Relaxed surfaces of Bi2GeS4 (R-3m)

Miller indices refer to the conventional cell with roughly a = 4.0 Å, c = 39.1 Å. A slab's termination, or an adsorbate's site, needn't be the most stable one. Unless it was free, the lattice is the bulk crystal's, which may come from another functional.

A (0001) slab (2 Bi, 1 Ge and 4 S atoms), relaxed in r2SCAN+rVV10:
7
Lattice="3.9149 0 0 -1.9575 3.3904 0 0 0 24.0681" pbc="T T F"
S 0 0 7.118
Bi 0 2.26 8.601
S 1.957 1.13 10.527
Ge 0 0 12.034
S 0 2.26 13.541
Bi 1.957 1.13 15.467
S 0 0 16.95

A (0001) slab (4 Bi, 2 Ge and 8 S atoms), relaxed in r2SCAN+rVV10 with the first 8 atoms held:
14
Lattice="3.9149 0 0 -1.9575 3.3904 0 0 0 36.2624" pbc="T T F"
Ge 0 0 12.034
S 0 2.26 13.505
Bi 1.957 1.13 15.387
S 0 0 16.838
S 0 2.26 19.424
Bi 1.957 1.13 20.876
S 0 0 22.757
Ge 0 2.26 24.228
S 0 0 7.118
Bi 0 2.26 8.601
S 1.957 1.13 10.527
S 1.957 1.13 25.735
Bi 0 0 27.661
S 0 2.26 29.144

A (0001) slab (2 Bi, 1 Ge and 4 S atoms), relaxed in RPBE:
7
Lattice="3.9149 0 0 -1.9575 3.3904 0 0 0 24.1939" pbc="T T F"
S 0 0 7.024
Bi 0 2.26 8.55
S 1.957 1.13 10.535
Ge 0 0 12.097
S 0 2.26 13.659
Bi 1.957 1.13 15.644
S 0 0 17.17

A (0001) slab with H added as an adsorbate (6 Bi, 3 Ge, 1 H and 12 S atoms, net moment 0.3 μB), relaxed in RPBE with the first 12 atoms held:
22
Lattice="0 6.7809 0 -5.8724 3.3904 0 0 0 24.1939" pbc="T T F"
S 0 0 5.774
S -1.957 3.39 5.774
S -3.915 6.781 5.774
Bi -3.915 2.26 7.3
Bi 0 2.26 7.3
Bi -1.957 5.651 7.3
S -1.957 1.13 9.285
S -3.915 4.521 9.285
S 0 4.521 9.285
Ge 0 0 10.847
Ge -1.957 3.39 10.847
Ge -3.915 6.781 10.847
S -0.002 2.379 12.394
S -2.006 5.623 12.434
S -3.815 8.982 12.395
Bi -4.04 4.448 14.197
Bi -0.055 4.599 14.51
Bi -1.922 7.825 14.516
S -2.113 3.359 15.834
S -4.023 6.67 15.836
S -0.475 6.511 16.606
H -1.495 5.93 17.298

A (0001) slab with H added as an adsorbate (6 Bi, 3 Ge, 1 H and 12 S atoms, net moment 0.5 μB), relaxed in RPBE with the first 12 atoms held:
22
Lattice="0 6.7809 0 -5.8724 3.3904 0 0 0 24.1939" pbc="T T F"
S 0 0 5.774
S -1.957 3.39 5.774
S -3.915 6.781 5.774
Bi -3.915 2.26 7.3
Bi 0 2.26 7.3
Bi -1.957 5.651 7.3
S -1.957 1.13 9.285
S -3.915 4.521 9.285
S 0 4.521 9.285
Ge 0 0 10.847
Ge -1.957 3.39 10.847
Ge -3.915 6.781 10.847
S -1.948 5.648 12.314
S -0.032 2.328 12.436
S -3.884 8.983 12.428
Bi -0.107 4.505 14.198
Bi -2.004 7.795 14.212
Bi -4.316 4.26 15.526
S -1.864 3.26 15.886
S -3.956 6.885 15.871
S -5.085 3.79 17.931
H -3.861 4.044 18.456

A (0001) slab with H added as an adsorbate (6 Bi, 3 Ge, 1 H and 12 S atoms, net moment 0.5 μB), relaxed in RPBE with the first 12 atoms held:
22
Lattice="0 6.7809 0 -5.8724 3.3904 0 0 0 24.1939" pbc="T T F"
S 0 0 5.774
S -1.957 3.39 5.774
S -3.915 6.781 5.774
Bi -3.915 2.26 7.3
Bi 0 2.26 7.3
Bi -1.957 5.651 7.3
S -1.957 1.13 9.285
S -3.915 4.521 9.285
S 0 4.521 9.285
Ge 0 0 10.847
Ge -1.957 3.39 10.847
Ge -3.915 6.781 10.847
S -0.03 2.289 12.292
S -1.942 5.66 12.294
S -3.905 9 12.292
Bi -0.002 4.526 14.296
Bi -1.954 7.908 14.296
Bi -3.915 4.522 15.803
S -1.527 3.14 16.025
S -0.425 6.536 16.034
S -3.917 7.28 16.025
H -3.914 4.522 17.618

A (0001) slab (6 Bi, 3 Ge and 12 S atoms), relaxed in RPBE with the first 12 atoms held:
21
Lattice="0 6.7809 0 -5.8724 3.3904 0 0 0 24.1939" pbc="T T F"
S 0 0 5.774
S -1.957 3.39 5.774
S -3.915 6.781 5.774
Bi -3.915 2.26 7.3
Bi 0 2.26 7.3
Bi -1.957 5.651 7.3
S -1.957 1.13 9.285
S -3.915 4.521 9.285
S 0 4.521 9.285
Ge 0 0 10.847
Ge -1.957 3.39 10.847
Ge -3.915 6.781 10.847
S -3.915 2.265 12.41
S -5.868 5.648 12.41
S -1.962 5.648 12.42
Bi -1.951 1.135 14.403
Bi -3.901 4.529 14.388
Bi -5.865 7.915 14.404
S -5.868 3.394 15.918
S -1.952 3.401 15.926
S -3.903 6.782 15.926

A (0001) slab with CO added as an adsorbate (6 Bi, 1 C, 3 Ge, 1 O and 12 S atoms), relaxed in r2SCAN with the first 12 atoms held:
23
Lattice="0 6.7809 0 -5.8724 3.3904 0 0 0 24.1286" pbc="T T F"
S 0 0 5.873
S -1.957 3.39 5.873
S -3.915 6.781 5.873
Bi -3.915 2.26 7.357
Bi 0 2.26 7.357
Bi -1.957 5.651 7.357
S -1.957 1.13 9.296
S -3.915 4.521 9.296
S 0 4.521 9.296
Ge 0 0 10.814
Ge -1.957 3.39 10.814
Ge -3.915 6.781 10.814
S 0 2.26 12.334
S -1.958 5.651 12.334
S -3.915 9.04 12.333
Bi -3.915 4.523 14.273
Bi -5.871 7.91 14.274
Bi -1.96 7.91 14.275
S -0.001 0.001 15.759
S -1.958 3.391 15.759
S -3.916 6.779 15.762
C -3.925 3.041 18.932
O -3.931 4.151 19.125

A (0001) slab (6 Bi, 3 Ge and 12 S atoms), relaxed in HSE06+D4 with the first 12 atoms held:
21
Lattice="0 6.7809 0 -5.8724 3.3904 0 0 0 24.1286" pbc="T T F"
S 0 0 5.873
S -1.957 3.39 5.873
S -3.915 6.781 5.873
Bi -3.915 2.26 7.357
Bi 0 2.26 7.357
Bi -1.957 5.651 7.357
S -1.957 1.13 9.296
S -3.915 4.521 9.296
S 0 4.521 9.296
Ge 0 0 10.814
Ge -1.957 3.39 10.814
Ge -3.915 6.781 10.814
S -3.915 2.26 12.404
S 0 2.26 12.404
S -1.957 5.651 12.404
Bi -1.957 1.13 14.288
Bi -3.915 4.521 14.288
Bi 0 4.521 14.288
S 0 0 15.743
S -1.957 3.39 15.743
S -3.915 6.781 15.743

A (0001) slab with CO added as an adsorbate (6 Bi, 1 C, 3 Ge, 1 O and 12 S atoms), relaxed in HSE06+D4 with the first 12 atoms held:
23
Lattice="0 6.7809 0 -5.8724 3.3904 0 0 0 24.1286" pbc="T T F"
S 0 0 5.873
S -1.957 3.39 5.873
S -3.915 6.781 5.873
Bi -3.915 2.26 7.357
Bi 0 2.26 7.357
Bi -1.957 5.651 7.357
S -1.957 1.13 9.296
S -3.915 4.521 9.296
S 0 4.521 9.296
Ge 0 0 10.814
Ge -1.957 3.39 10.814
Ge -3.915 6.781 10.814
S -0.001 2.26 12.419
S -1.957 5.65 12.419
S -3.915 9.04 12.414
Bi -3.915 4.523 14.298
Bi -5.869 7.91 14.299
Bi -1.962 7.91 14.299
S -1.954 3.392 15.75
S -3.915 6.777 15.757
S -0.004 6.782 15.75
C -3.919 3.069 18.683
O -3.922 4.152 18.98

A (0001) slab (2 Bi, 1 Ge and 4 S atoms), relaxed in RPBE:
7
Lattice="3.9594 0 0 -1.9797 3.429 0 0 0 24.2336" pbc="T T F"
S 0 0 7.096
Bi 0 2.286 8.597
S 1.98 1.143 10.564
Ge 0 0 12.117
S 0 2.286 13.669
Bi 1.98 1.143 15.637
S 0 0 17.138

A (0001) slab with C added as an adsorbate (6 Bi, 1 C, 3 Ge and 12 S atoms), relaxed in RPBE with the first 12 atoms held:
22
Lattice="0 6.8579 0 -5.9391 3.429 0 0 0 24.2336" pbc="T T F"
S 0 0 5.846
S -1.98 3.429 5.846
S -3.959 6.858 5.846
Bi -3.959 2.286 7.347
Bi 0 2.286 7.347
Bi -1.98 5.715 7.347
S -1.98 1.143 9.314
S -3.959 4.572 9.314
S 0 4.572 9.314
Ge 0 0 10.867
Ge -1.98 3.429 10.867
Ge -3.959 6.858 10.867
S -3.948 2.302 12.238
S -1.979 5.619 12.475
S -5.939 5.657 12.532
Bi -1.956 1.649 14.308
Bi -0.215 4.613 14.299
Bi -3.995 4.545 14.762
S -0.311 6.987 15.799
C -3.849 6.175 16.449
S -4.153 7.814 16.615
S -3.245 5.007 17.468

A (0001) slab with C added as an adsorbate (6 Bi, 1 C, 3 Ge and 12 S atoms), relaxed in RPBE with the first 12 atoms held:
22
Lattice="0 6.8579 0 -5.9391 3.429 0 0 0 24.2336" pbc="T T F"
S 0 0 5.846
S -1.98 3.429 5.846
S -3.959 6.858 5.846
Bi -3.959 2.286 7.347
Bi 0 2.286 7.347
Bi -1.98 5.715 7.347
S -1.98 1.143 9.314
S -3.959 4.572 9.314
S 0 4.572 9.314
Ge 0 0 10.867
Ge -1.98 3.429 10.867
Ge -3.959 6.858 10.867
S -3.955 2.289 12.044
S -0.006 2.293 12.388
S -1.976 5.707 12.388
C -3.965 9.139 13.716
Bi -3.975 4.428 14.795
Bi -5.832 8.061 14.796
Bi -2.111 8.057 14.794
S -2.065 3.378 16.335
S -3.966 6.951 16.345
S -5.861 10.232 16.346
